Relaxed structures from a DFT study of gaseous Cu(NH3); name: amminecopper

They can include metastable forms and fragments. An ion may have rearranged or come apart. Learned potentials proposed many of the starting structures.

The neutral form of Cu(NH3) (1 Cu, 3 H and 1 N atoms, doublet), relaxed in ωB97X-D3(BJ):
5
pbc="F F F"
Cu -0.342 -0.71 1.725
N 0.037 0.076 -0.186
H -0.739 0.652 -0.498
H 0.874 0.65 -0.179
H 0.169 -0.669 -0.862

The cation of Cu(NH3) (1 Cu, 3 H and 1 N atoms, charge +1, singlet), relaxed in ωB97X-D3(BJ):
5
pbc="F F F"
Cu -0.316 -0.674 1.637
N 0.028 0.06 -0.147
H -0.732 0.655 -0.471
H 0.873 0.628 -0.172
H 0.147 -0.67 -0.847

The anion of Cu(NH3) (1 Cu, 3 H and 1 N atoms, charge -1, singlet), relaxed in ωB97X-D3(BJ):
5
pbc="F F F"
Cu -0.359 -0.757 1.847
N 0.046 0.09 -0.227
H -0.737 0.676 -0.507
H 0.893 0.653 -0.211
H 0.157 -0.662 -0.902
